Relaxed point defects in PCuN2 (I-42d)

Each is one defect in a periodic cell, named by the atoms that it adds and removes. Nearby atoms may have rearranged, and its site needn't be the most stable one. Unless it was free, the lattice is the bulk crystal's, which may come from another functional.

P in place of one Cu atom (Cu23N48P25, charge +2), loosely relaxed in r2SCAN:
96
Lattice="4.4607 -4.4607 7.6917 -4.4607 4.4607 7.6917 -4.4607 -8.9215 0" pbc="T T T"
P -0.002 -0.008 0.002
N -3.709 -7.778 0.937
N -0.716 -1.097 1.009
P -4.402 -6.613 1.856
Cu -2.213 -4.414 1.885
P -0.001 -2.272 1.921
N 1.194 -1.628 2.83
N -5.494 -7.379 2.924
N -3.321 -5.901 2.86
N -1.119 -2.972 2.899
P -4.36 -8.57 3.804
P -2.176 -6.607 3.795
Cu 0.011 -4.46 3.837
Cu -4.483 -4.456 3.857
P -2.265 -2.263 3.855
P -2.262 2.252 3.895
N -1.504 -10.037 4.777
N -2.96 -7.759 4.77
N -5.953 -5.582 4.843
N -1.484 -5.567 4.818
N -3.001 -3.395 4.795
N 1.502 -3.359 4.832
N -2.956 1.087 4.793
N -1.588 -1.206 4.878
Cu -4.447 -6.72 5.738
Cu 0.013 -6.685 5.74
Cu -0.017 -2.221 5.711
P -2.205 -8.959 5.781
P -6.698 -4.453 5.798
P -2.247 -4.465 5.786
P 2.232 -4.485 5.782
Cu -4.473 -2.248 5.762
P -2.26 -0.038 5.785
N -3.357 -9.654 6.699
N -1.125 -8.171 6.706
N -3.37 -5.226 6.732
N 1.113 -5.214 6.737
N -1.126 -3.731 6.734
N 3.345 -3.737 6.742
N -3.378 -0.749 6.738
N -1.129 0.715 6.723
N -7.804 -5.211 6.752
N -5.583 -3.732 6.757
P 0.005 -8.893 7.663
Cu -2.23 -6.692 7.686
Cu 2.247 -6.691 7.695
P -4.475 -4.476 7.712
P -0.006 -4.473 7.688
Cu -6.693 -2.21 7.669
Cu -2.238 -2.239 7.693
Cu 2.225 -2.23 7.705
P -4.489 -0.01 7.682
P -0.005 -0.006 7.69
Cu -2.221 2.202 7.713
N -0.742 -10.011 8.628
N -3.725 -7.805 8.631
N 0.729 -7.8 8.643
N -0.744 -5.579 8.65
N -5.216 -1.125 8.645
N -0.723 -1.128 8.644
N -3.743 1.096 8.632
N -5.225 -5.576 8.688
N -3.727 -3.358 8.651
N 0.75 -3.36 8.653
Cu -2.243 -8.913 9.63
P -4.453 -6.705 9.619
P -0.012 -6.693 9.61
Cu -2.23 -4.469 9.611
Cu 2.239 -4.445 9.64
P -4.45 -2.23 9.593
P 0.002 -2.245 9.606
Cu -2.221 -0.004 9.6
Cu -6.83 -4.475 9.755
N -5.585 -2.965 10.549
N -5.525 -7.481 10.6
N -1.119 -7.438 10.573
N -3.342 -5.966 10.576
N 1.109 -5.97 10.572
N -1.109 -2.965 10.57
N -3.35 -1.495 10.566
N 1.145 -1.512 10.564
P -2.23 -6.699 11.54
Cu -4.457 -4.472 11.53
Cu -0.016 -4.469 11.517
P -2.231 -2.232 11.526
Cu 0.027 -0.034 11.549
P -2.199 2.162 11.538
N -2.961 -7.815 12.511
N -1.493 -5.581 12.495
N -2.97 -3.349 12.478
N -1.493 -1.124 12.498
P -2.236 -4.46 13.439
Cu -4.462 -6.702 13.477
Cu 0.004 -2.235 13.472
N -3.359 -5.188 14.401
N -1.131 -3.726 14.412

P in place of one Cu atom (Cu23N48P25, charge +1, atomic moments summing to 0.7 μB), loosely relaxed in r2SCAN:
96
Lattice="4.4607 -4.4607 7.6917 -4.4607 4.4607 7.6917 -4.4607 -8.9215 0" pbc="T T T"
P -0.003 -0.005 0.008
N -3.717 -7.769 0.918
N -0.717 -1.097 1.012
P -4.405 -6.62 1.857
Cu -2.216 -4.423 1.889
P 0.002 -2.27 1.931
N 1.198 -1.639 2.824
N -5.515 -7.355 2.918
N -3.316 -5.909 2.859
N -1.123 -2.978 2.898
P -4.361 -8.516 3.787
P -2.169 -6.613 3.804
Cu 0.014 -4.456 3.84
Cu -4.49 -4.473 3.853
P -2.264 -2.27 3.863
N -1.506 -10.036 4.777
N -2.941 -7.739 4.793
N -5.964 -5.577 4.84
N -1.471 -5.56 4.817
N -3.006 -3.411 4.792
N 1.507 -3.362 4.829
N -2.954 1.086 4.791
N -1.605 -1.23 4.894
Cu 0.015 -6.687 5.745
Cu -0.015 -2.23 5.719
P -2.21 -8.948 5.772
Cu -4.468 -6.711 5.76
P -6.699 -4.454 5.799
P -2.245 -4.468 5.785
P 2.231 -4.485 5.782
Cu -4.474 -2.251 5.772
P -2.257 -0.048 5.778
N -3.357 -9.652 6.692
N -1.122 -8.174 6.707
N -3.358 -5.224 6.739
N 1.112 -5.212 6.739
N -1.126 -3.735 6.739
N 3.341 -3.741 6.742
N -3.383 -0.748 6.736
N -1.136 0.709 6.726
N -7.808 -5.207 6.752
N -5.579 -3.74 6.756
P 0.005 -8.897 7.663
Cu -2.227 -6.694 7.697
Cu 2.247 -6.69 7.703
P -4.466 -4.48 7.712
P -0.007 -4.472 7.691
Cu -6.685 -2.214 7.661
Cu -2.24 -2.235 7.693
Cu 2.224 -2.226 7.699
P -4.489 -0.008 7.68
P -0.008 -0.008 7.681
Cu -2.219 2.204 7.712
N -0.742 -10.01 8.626
N -3.725 -7.814 8.63
N 0.726 -7.801 8.64
N -5.21 -1.126 8.643
N -0.725 -1.129 8.639
N -3.75 1.098 8.63
N -5.207 -5.584 8.682
N -0.739 -5.58 8.656
N -3.723 -3.358 8.654
N 0.749 -3.359 8.655
Cu -2.24 -8.914 9.617
P -4.452 -6.713 9.619
P -0.009 -6.696 9.614
Cu -2.227 -4.469 9.616
Cu 2.237 -4.448 9.64
P -4.449 -2.23 9.593
P -0.001 -2.24 9.604
Cu -2.226 -0.002 9.592
Cu -6.805 -4.467 9.723
N -5.522 -7.483 10.6
N -1.119 -7.441 10.574
N -3.339 -5.971 10.574
N 1.109 -5.977 10.577
N -5.575 -2.96 10.554
N -1.112 -2.962 10.569
N -3.346 -1.494 10.564
N 1.128 -1.505 10.565
P -2.228 -6.701 11.54
Cu -4.458 -4.475 11.528
Cu -0.01 -4.468 11.517
P -2.232 -2.23 11.527
P -2.204 2.167 11.531
P 2.192 -2.202 11.582
Cu 0.021 -0.028 11.563
N -2.961 -7.809 12.516
N -1.495 -5.578 12.491
N -2.971 -3.349 12.477
N -1.495 -1.13 12.503
P -2.236 -4.459 13.439
Cu -4.466 -6.699 13.47
Cu 0.009 -2.237 13.469
N -3.356 -5.187 14.399
N -1.135 -3.723 14.413

One Cu vacancy (Cu45N92P46, charge -1), relaxed in r2SCAN:
183
Lattice="4.4607 -8.9215 -7.6917 -8.9215 -4.4607 -7.6917 -2.2304 6.6911 -11.5375" pbc="T T T"
P -6.691 -6.69 -26.899
P -4.474 -4.467 -23.066
N -5.178 -5.556 -22.107
N -8.188 -3.346 -22.112
N -3.723 -3.327 -22.123
P -4.475 -6.674 -21.178
Cu -6.671 -4.482 -21.191
Cu -2.235 -4.463 -21.158
P -8.921 -2.237 -21.154
P -4.456 -2.227 -21.152
N -5.578 -7.421 -20.207
N -3.347 -5.959 -20.192
N -5.573 -2.96 -20.194
N -1.112 -2.965 -20.188
N -7.806 -1.499 -20.193
N -3.341 -1.494 -20.185
P -6.692 -6.69 -19.251
Cu -4.47 -8.911 -19.243
P -2.237 -6.689 -19.234
Cu -4.467 -4.461 -19.235
Cu 0.011 -4.468 -19.226
P -6.687 -2.23 -19.234
P -2.225 -2.229 -19.224
Cu -8.92 -0.001 -19.226
N -2.965 -7.809 -18.27
N -5.963 -5.576 -18.276
N -1.495 -5.583 -18.267
N -2.958 -3.35 -18.27
N -7.422 -3.343 -18.27
N 1.498 -3.346 -18.257
N -5.956 -1.116 -18.267
N -1.494 -1.116 -18.262
N -7.424 1.115 -18.264
Cu -4.471 -11.15 -17.303
P -2.234 -8.921 -17.306
Cu -4.467 -6.687 -17.317
P -6.691 -4.462 -17.313
P -2.222 -4.464 -17.305
Cu -8.925 -2.212 -17.31
Cu -4.457 -2.242 -17.306
Cu 0.03 -2.22 -17.274
P -6.692 -0.002 -17.302
P -2.228 -0.001 -17.303
Cu -8.947 2.228 -17.27
N 1.1 -0.718 -16.352
N -10.018 0.72 -16.357
N -3.349 -9.652 -16.345
N -5.575 -8.186 -16.348
N -1.116 -8.191 -16.345
N -7.808 -5.191 -16.349
N -3.347 -5.195 -16.347
N 1.117 -5.196 -16.346
N -5.578 -3.729 -16.346
N -1.112 -3.731 -16.347
N -7.791 -0.737 -16.333
N -3.351 -0.737 -16.349
N -5.572 0.736 -16.347
N -1.13 0.736 -16.334
N -7.809 3.735 -16.345
P -4.465 -8.924 -15.378
Cu -6.695 -6.69 -15.398
Cu -2.234 -6.693 -15.375
P -4.461 -4.462 -15.385
P 0.014 -4.451 -15.377
Cu -6.696 -2.235 -15.38
Cu -2.22 -2.231 -15.389
P -8.935 0.014 -15.394
P -4.462 -0.002 -15.385
P 0.014 -0.012 -15.392
Cu -6.703 2.237 -15.39
Cu -2.233 2.222 -15.39
N -3.73 -12.264 -14.408
N -5.194 -10.034 -14.42
N -3.732 -7.802 -14.422
N 0.735 -7.812 -14.421
N -5.198 -5.575 -14.422
N -0.735 -5.594 -14.436
N 0.72 -3.365 -14.415
N -8.193 -3.347 -14.422
N -3.729 -3.347 -14.422
N -9.656 -1.114 -14.423
N -5.196 -1.116 -14.422
N -0.732 -1.116 -14.424
N -8.19 1.117 -14.423
N -3.73 1.11 -14.42
N -5.193 3.342 -14.425
N -0.736 3.345 -14.422
Cu -2.23 -8.92 -13.456
P -4.464 -6.69 -13.459
P -0.002 -6.692 -13.464
Cu -6.696 -4.455 -13.464
Cu -2.22 -4.468 -13.468
Cu 2.214 -4.44 -13.493
P -8.926 -2.224 -13.465
P -4.462 -2.231 -13.46
P 0.016 -2.246 -13.488
Cu -6.706 -0.001 -13.461
Cu -2.223 -0.009 -13.467
P -4.462 2.227 -13.461
P -4.476 -11.162 -13.434
Cu -2.226 4.457 -13.449
N -3.347 -10.412 -12.498
N -5.579 -7.422 -12.497
N -1.117 -7.424 -12.497
N -7.807 -5.958 -12.501
N -3.349 -5.955 -12.497
N 1.114 -5.962 -12.502
N -5.578 -2.964 -12.497
N -1.115 -2.962 -12.504
N -7.81 -1.498 -12.497
N -3.35 -1.498 -12.497
N 1.116 -1.497 -12.515
N -5.579 1.497 -12.501
N -1.115 1.495 -12.498
N -3.346 2.958 -12.502
Cu 0.004 -4.459 -11.55
Cu -4.458 -8.916 -11.529
Cu 0.003 -8.919 -11.528
P -6.694 -6.691 -11.535
P -2.23 -6.689 -11.536
P 2.228 -6.69 -11.54
Cu -4.467 -4.46 -11.527
P -6.696 -2.231 -11.538
P -2.223 -2.231 -11.546
Cu -4.469 0.007 -11.54
Cu 0.01 -0.007 -11.542
P -2.227 2.233 -11.536
N -2.964 -7.796 -10.568
N 1.502 -7.808 -10.573
N -5.966 -5.574 -10.572
N -1.495 -5.575 -10.574
N 2.961 -5.574 -10.58
N -7.43 -3.344 -10.573
N -2.959 -3.346 -10.58
N 1.498 -3.344 -10.584
N -5.962 -1.118 -10.575
N -1.496 -1.117 -10.578
N -2.962 1.109 -10.582
N -1.501 3.346 -10.578
P 2.235 -8.922 -9.609
Cu -4.47 -6.681 -9.61
Cu 0.009 -6.692 -9.611
P -6.698 -4.458 -9.607
P -2.23 -4.459 -9.615
P 2.231 -4.455 -9.62
Cu -4.454 -2.234 -9.622
Cu 0.002 -2.232 -9.619
P -2.23 -0.002 -9.619
Cu -4.45 2.225 -9.606
P -2.216 4.474 -9.592
N -3.348 -5.188 -8.653
N 1.119 -5.192 -8.656
N -5.578 -3.725 -8.65
N -1.113 -3.728 -8.654
N -3.345 -0.735 -8.655
N -1.114 0.732 -8.659
N 3.349 -8.191 -8.648
N -7.808 -5.19 -8.644
Cu -2.235 -6.688 -7.692
Cu 2.239 -6.698 -7.685
P -4.465 -4.461 -7.686
P 0.004 -4.462 -7.693
Cu -6.706 -2.226 -7.681
Cu -2.228 -2.233 -7.688
P -4.46 -0.002 -7.692
P -0.001 0.001 -7.695
Cu -2.225 2.235 -7.699
N -0.73 -5.578 -6.735
N -3.731 -3.343 -6.728
N 0.734 -3.345 -6.731
N -5.195 -1.115 -6.732
N -0.733 -1.116 -6.733
Cu -2.224 -4.463 -5.778
Cu 2.226 -4.471 -5.764
P -4.467 -2.228 -5.764
P -0.001 -2.23 -5.77
Cu -2.23 0 -5.768
N -1.115 -2.964 -4.808
N -3.343 -1.496 -4.806
N -1.116 1.499 -4.809
P -2.23 -2.231 -3.844
Cu 0 -0.003 -3.85
N -1.494 -1.118 -2.881
